Relaxed point defects in Ti5SiSb2 (I4/mcm)

Each is one defect in a periodic cell, named by the atoms that it adds and removes. Nearby atoms may have rearranged, and its site needn't be the most stable one. Unless it was free, the lattice is the bulk crystal's, which may come from another functional.

One Ti vacancy (Sb12Si6Ti29), relaxed in PBEsol:
47
Lattice="0 10.3316 0 -10.3316 0 0 5.1658 -5.1658 7.5661" pbc="T T T"
Sb -1.626 3.539 0.139
Sb -8.705 6.792 0.139
Ti -5.166 0 1.261
Si 0 0 1.261
Si -5.166 5.166 1.261
Sb 1.626 3.539 2.383
Sb -1.626 6.792 2.383
Sb -6.846 -1.68 2.53
Ti -2.155 -0.782 2.529
Ti -8.177 0.782 2.529
Sb -3.486 1.68 2.53
Ti -0.776 2.123 2.544
Ti -5.948 3.011 2.529
Ti -3.043 4.39 2.544
Ti -7.288 5.942 2.544
Ti -4.384 7.321 2.529
Ti 0.776 8.209 2.544
Ti 0 5.166 3.739
Ti -5.166 0 3.832
Si 0 0 3.791
Si -5.166 5.166 3.791
Ti -0.757 -2.173 5.024
Ti 0.757 2.173 5.024
Sb -1.697 3.469 5.021
Ti 2.993 4.409 5.024
Ti -2.993 5.922 5.024
Sb 1.697 6.863 5.021
Ti -5.922 -2.993 5.064
Sb -3.469 -1.697 5.067
Ti 2.173 -0.757 5.064
Ti -2.173 0.757 5.064
Sb -6.863 1.697 5.067
Ti -4.409 2.993 5.064
Ti -5.166 0 6.349
Si 0 0 6.297
Si -5.166 5.166 6.297
Ti 0 5.166 6.256
Ti -4.39 -3.043 7.544
Ti -2.123 -0.776 7.544
Ti 2.123 0.776 7.544
Ti 4.39 3.043 7.544
Ti 3.011 -4.384 7.56
Sb -1.68 -3.486 7.558
Ti 0.782 -2.155 7.56
Ti -0.782 2.155 7.56
Sb 1.68 3.486 7.558
Ti -3.011 4.384 7.56
